Relaxed surfaces of Fe6Ga2B (Fm-3m)

Miller indices refer to the conventional cell with roughly a = 7.5 Å. A slab's termination, or an adsorbate's site, needn't be the most stable one. Unless it was free, the lattice is the bulk crystal's, which may come from another functional.

A (311) slab (5 B, 30 Fe and 10 Ga atoms, net moment 74.4 μB), relaxed in r2SCAN:
45
Lattice="5.3092 0 0 -2.6546 8.8043 0 0 0 24.3929" pbc="T T F"
Ga 0 7.584 7.193
B 0 4.969 7.316
Fe 1.361 3.451 7.354
Fe 3.948 3.451 7.354
Fe 2.655 7.762 7.424
Fe 2.655 1.326 7.908
Ga 0 1.465 8.095
Fe -1.408 5.854 8.4
Fe 1.408 5.854 8.4
Fe 0 3.938 9.406
Fe -1.378 8.306 9.365
Fe 1.378 8.306 9.365
Ga 2.655 3.894 9.468
B 2.655 0.899 9.782
Fe 2.655 6.47 10.426
Ga 0 6.385 10.497
Fe 1.226 2.043 10.571
Fe 4.083 2.043 10.571
Ga 0 0.002 11.627
Fe -1.237 4.314 11.615
Fe 1.237 4.314 11.615
Fe 0 8.792 11.625
B 2.655 5.603 12.196
Fe 0 2.414 12.768
Ga 2.655 2.399 12.766
Fe -1.237 6.892 12.777
Fe 1.237 6.892 12.777
Fe 1.429 0.358 13.822
Fe 3.881 0.358 13.822
Ga 0 4.82 13.895
Fe 2.655 4.736 13.967
B 0 1.502 14.611
Ga 2.655 7.312 14.925
Fe 1.378 2.899 15.027
Fe 3.931 2.899 15.027
Fe 0 7.268 14.987
Fe -1.408 5.352 15.993
Fe 1.408 5.352 15.993
Ga 2.655 0.936 16.298
Fe 0 1.075 16.485
Fe 2.655 3.444 16.969
Fe -1.361 7.754 17.038
Fe 1.361 7.754 17.038
B 0 6.237 17.076
Ga 0 3.621 17.199

A (111) slab (3 B, 18 Fe and 6 Ga atoms, net moment 45 μB), relaxed in r2SCAN:
27
Lattice="5.3092 0 0 -2.6546 4.5979 0 0 0 25.1029" pbc="T T F"
Ga 0 0 6.851
Fe 2.655 0.097 7.081
Fe 1.412 2.25 7.081
Fe 3.898 2.25 7.081
B 0 3.065 8.159
Ga 2.655 1.533 9.267
Fe 0 1.449 9.375
Fe -1.399 3.873 9.375
Fe 1.399 3.873 9.375
Fe 1.254 0.724 11.402
Fe 4.055 0.724 11.402
Fe 2.655 3.149 11.402
Ga 0 3.065 11.473
B 2.655 1.533 12.551
Ga 0 0 13.63
Fe -1.254 2.341 13.701
Fe 1.254 2.341 13.701
Fe 0 4.514 13.701
Fe 0 1.616 15.728
Fe -1.255 3.79 15.728
Fe 1.255 3.79 15.728
Ga 2.655 1.533 15.835
B 0 0 16.943
Fe 1.412 0.815 18.022
Fe 3.898 0.815 18.022
Fe 2.655 2.968 18.022
Ga 0 3.065 18.251

A (110) slab (4 B, 24 Fe and 8 Ga atoms, net moment 60.3 μB), relaxed in r2SCAN:
36
Lattice="5.3092 0 0 0 7.5083 0 0 0 24.6047" pbc="T T F"
Fe 1.351 0 7.325
Fe 3.958 0 7.325
B 2.655 3.754 7.933
Ga 0 1.949 8.247
Ga 0 5.559 8.247
Fe 2.655 1.883 8.403
Fe 2.655 5.625 8.403
Fe 1.31 3.754 9.598
Fe 3.999 3.754 9.598
Fe 1.426 0 9.684
Fe 3.883 0 9.684
Fe 0 2.004 10.933
Fe 0 5.504 10.933
B 0 0 11.039
Ga 2.655 1.908 10.986
Ga 2.655 5.601 10.986
Fe 1.234 3.754 12.183
Fe 4.075 3.754 12.183
Fe 1.42 0 12.422
Fe 3.889 0 12.422
Ga 0 1.847 13.619
B 2.655 3.754 13.566
Ga 0 5.662 13.619
Fe 2.655 1.75 13.671
Fe 2.655 5.758 13.671
Fe 1.229 3.754 14.921
Fe 4.08 3.754 14.921
Fe 1.344 0 15.007
Fe 3.965 0 15.007
Fe 0 1.871 16.202
Fe 0 5.638 16.202
Ga 2.655 1.805 16.358
Ga 2.655 5.703 16.358
B 0 0 16.672
Fe 1.303 3.754 17.28
Fe 4.006 3.754 17.28

A (100) slab (3 B, 18 Fe and 6 Ga atoms, net moment 44.5 μB), relaxed in r2SCAN with the first 9 atoms held:
27
Lattice="5.3092 0 0 0 5.3092 0 0 0 23.6341" pbc="T T F"
Fe 2.655 2.655 10.824
Ga 2.655 0 10.933
Ga 0 2.655 10.933
Fe 0 0 11.042
Fe 1.25 1.25 12.81
Fe 4.059 1.25 12.81
B 2.655 2.655 12.81
Fe 1.25 4.059 12.81
Fe 4.059 4.059 12.81
Fe 0 0 7.132
Ga 2.655 0 7.191
Ga 0 2.655 7.191
Fe 2.655 2.655 7.378
B 0 0 9.007
Fe 1.403 1.403 9.11
Fe 3.907 1.403 9.11
Fe 1.403 3.907 9.11
Fe 3.907 3.907 9.11
Fe 0 0 14.644
Ga 2.655 0 14.663
Ga 0 2.655 14.663
Fe 2.655 2.655 14.746
Fe 1.378 1.378 16.409
Fe 3.932 1.378 16.409
Fe 1.378 3.932 16.409
Fe 3.932 3.932 16.409
B 0 0 16.957
